Relaxed structures from a DFT study of these cases:
- an N vacancy with added S near the interface of Si3N4 on Si(001)
- an N vacancy near the interface of Si3N4 on Si(001)

They can include metastable forms and reference structures, such as a clean host or a free molecule. Learned potentials proposed many of the starting structures, and made any amorphous part.

A periodic cell (H18N71SSi163, charge -1), relaxed in r2SCAN:
253
Lattice="11.5491 0 0 0 11.5491 0 0.5542 0.4135 28.1478" pbc="T T T"
N 6.829 3.544 0.017
Si 6.549 8.968 0.039
N 11.37 5.05 0.083
N 6.545 10.655 0.127
H 0.045 6.026 0.235
N 4.01 3.956 0.448
N 4.141 0.261 0.572
Si 9.694 0.463 0.806
Si 9.9 4.564 0.977
Si 9.704 8.47 0.966
Si 2.453 3.483 1.133
Si 5.611 3.809 1.202
Si 2.535 11.54 1.232
Si 2.817 7.729 1.32
Si 5.63 11.429 1.407
Si 5.21 7.839 1.544
Si 9.96 2.37 2.218
Si 2.119 5.671 2.34
Si 9.76 6.389 2.381
Si 5.878 5.809 2.505
Si 9.624 10.198 2.489
Si 5.985 1.925 2.567
Si 2.167 9.64 2.567
Si 2.265 1.82 2.695
Si 5.712 9.683 2.925
Si 8.032 2.15 3.72
Si 0.183 6.045 3.698
Si 0.203 2.135 3.781
Si 7.87 6.032 3.773
Si 0.104 9.862 3.762
Si 3.965 5.759 3.887
Si 4.146 1.919 4.049
Si 7.822 9.825 3.956
Si 3.842 9.716 4.22
Si 0.205 4.091 5.101
Si 7.942 4.058 5.118
Si 0.181 7.904 5.147
Si 0.186 0.203 5.18
Si 7.906 0.249 5.219
Si 7.86 7.861 5.249
Si 4.062 3.911 5.299
Si 3.963 7.68 5.324
Si 4.02 0.104 5.486
Si 9.858 4.022 6.501
Si 9.835 0.145 6.581
Si 2.083 4.001 6.563
Si 6.038 4.002 6.563
Si 2.038 7.811 6.623
Si 5.946 7.802 6.615
Si 9.826 7.819 6.557
Si 2.031 0.171 6.683
Si 6.03 0.156 6.679
Si 9.862 2.11 7.895
Si 9.852 5.892 7.933
Si 9.843 9.738 7.938
Si 2.073 2.117 7.982
Si 6.011 2.112 7.977
Si 2.087 5.891 7.971
Si 5.999 5.888 7.977
Si 2.097 9.736 7.975
Si 6.003 9.727 7.976
Si 4.044 2.105 9.293
Si 7.967 2.098 9.286
Si 11.727 2.098 9.347
Si 0.197 5.874 9.35
Si 4.041 5.899 9.309
Si 7.939 5.864 9.315
Si 4.051 9.734 9.307
Si 7.932 9.703 9.326
Si 0.199 9.704 9.351
Si 0.216 11.677 10.635
Si 4.062 11.689 10.6
Si 7.956 11.701 10.588
Si 4.042 3.998 10.701
Si 7.94 3.966 10.727
Si 0.227 7.771 10.741
Si 4.067 7.805 10.7
Si 7.968 7.76 10.689
Si 0.214 3.992 10.755
Si 6.018 11.716 11.899
Si 6.034 7.741 12.018
Si 9.851 11.642 11.977
Si 2.154 11.692 11.972
Si 5.971 3.928 12.052
Si 2.153 3.984 12.123
Si 9.858 3.996 12.12
Si 2.161 7.781 12.121
Si 9.859 7.756 12.114
Si 6.176 9.774 13.168
Si 9.854 1.994 13.335
Si 2.164 9.799 13.349
Si 2.162 2.007 13.413
Si 5.861 1.98 13.399
Si 6.025 5.817 13.449
Si 9.89 9.74 13.367
Si 2.212 5.863 13.576
Si 9.881 5.877 13.581
Si 4.264 9.814 14.409
Si 7.873 1.939 14.565
Si 11.767 1.944 14.709
Si 7.968 9.725 14.7
Si 11.785 9.828 14.751
Si 3.969 1.91 14.936
Si 4.199 5.765 14.942
Si 7.892 5.796 14.901
Si 11.838 5.909 14.978
Si 4.419 7.973 15.761
Si 7.921 11.686 16.014
Si 7.885 3.693 16.07
Si 11.727 3.788 16.119
Si 7.923 7.821 16.129
Si 0.422 7.994 16.2
Si 4.093 11.347 16.159
Si 11.598 11.696 16.229
Si 4.08 3.812 16.457
Si 2.68 8.665 17.03
N 2.874 10.438 17.1
H 9.695 9.753 17.171
Si 9.789 3.15 17.318
Si 9.87 8.265 17.322
Si 6.055 8.445 17.435
Si 6.071 11.612 17.414
Si 9.691 0.696 17.494
Si 6.174 3.186 17.64
Si 1.967 3.615 17.626
Si 1.641 11.429 17.935
N 6.157 10.035 18.184
S 2.748 1.714 18.383
N 2.952 7.634 18.436
N 6.272 1.518 18.463
H 6.405 6.509 18.705
N 5.783 7.315 18.727
H 11.774 7.471 18.711
N 9.725 4.083 18.844
N 6.607 4.327 18.942
H 6.878 9.976 18.923
N 1.297 4.578 18.971
N 3.985 5.194 19.424
Si 4.253 6.92 19.373
Si 1.507 7.639 19.386
Si 9.716 8.678 19.65
Si 8.182 4.09 19.691
Si 11.265 4.248 19.718
N 10.97 9.88 19.684
Si 9.74 11.146 19.652
Si 1.045 10.426 19.921
N 8.52 9.95 20.075
Si 6.369 1.709 20.222
Si 5.308 4.336 20.172
Si 2.413 5.083 20.234
Si 11.713 1.147 20.299
N 1.837 9.011 20.391
N 11.75 2.83 20.563
N 5.064 2.744 20.706
N 7.766 2.656 20.654
N 1.749 6.587 20.683
N 10.131 0.628 20.938
H 3.875 10.367 20.934
N 9.193 7.732 21.023
N 8.35 5.075 21.106
H 9.489 1.379 21.164
N 10.95 5.111 21.235
N 4.174 7.283 21.162
H 5.961 8.624 21.186
N 1.284 11.601 21.197
N 5.944 0.589 21.513
Si 2.607 7.936 21.459
N 5.721 5.149 21.65
H 6.468 5.83 21.577
Si 8.219 9.171 21.617
Si 9.574 6.156 21.69
N 2.982 4.511 21.783
N 6.497 9.211 21.825
N 3.899 10.496 21.948
Si 11.17 3.523 22.003
Si 8.203 3.644 22.034
Si 4.842 1.831 22.158
Si 4.238 5.803 22.185
Si 5.623 10.615 22.321
N 3.139 1.657 22.382
Si 2.558 11.568 22.358
N 9.704 2.907 22.456
H 11.509 8.863 22.481
Si 2.458 3.191 22.792
H 10.981 11.576 22.829
N 11.263 8.036 23.014
N 2.37 8.202 23.065
N 0.77 3.086 23.164
N 8.896 9.548 23.231
N 9.29 6.419 23.438
N 5.405 2.068 23.818
N 7.884 3.847 23.759
Si 9.781 8.109 23.819
N 10.858 11.521 23.845
N 8.185 0.985 23.872
Si 9.035 2.474 23.946
N 4.187 6.015 23.902
Si 1.079 7.503 23.869
N 2.111 10.916 23.948
N 1.338 5.862 24.046
N 6.008 10.87 24.027
Si 9.188 11.104 24.166
N 3.039 3.594 24.342
H 4.406 7.959 24.25
Si 2.644 9.304 24.34
H 0.558 5.35 24.447
Si 6.551 0.923 24.455
Si 8.358 5.358 24.495
Si 2.789 5.267 24.724
N 4.269 8.851 24.716
Si 11.948 2.793 24.801
Si 0.747 11.574 24.821
N 7.016 6.346 24.892
Si 4.414 2.839 25.045
Si 5.463 5.685 25.003
N 10.243 2.551 25.081
N 1.371 8.464 25.304
Si 5.525 9.805 25.299
N 1.231 1.54 25.547
N 10.072 8.423 25.548
N 5.194 4.18 25.769
N 11.926 4.143 25.862
N 8.768 10.861 25.851
N 9.09 4.918 26.028
N 6.551 1.053 26.204
Si 10.298 3.769 26.247
N 11.84 10.737 26.185
N 3.884 1.773 26.304
N 6.958 8.866 26.297
Si 11.639 9.053 26.259
Si 8.798 9.251 26.348
N 2.78 5.381 26.473
Si 6.739 7.104 26.452
N 4.729 10.616 26.541
N 5.162 6.552 26.57
Si 2.264 1.751 26.934
Si 7.979 0.412 27.03
Si 5.004 0.681 26.994
H 4.01 10.083 27.011
Si 1.386 4.612 27.136
Si 4.408 5.095 27.055
H 10.286 3.296 27.633
Si 8.552 5.104 27.688
N 7.755 6.602 27.703
N 9.024 1.341 27.903
N 2.02 3.219 27.929
Si 11.981 11.079 27.852
H 2.989 8.321 28.038
N 11.602 9.236 28.039
N 2.015 11.911 27.997
H 7.727 2.992 28.106
H 8.36 7.33 28.074
N 8.833 9.017 28.061
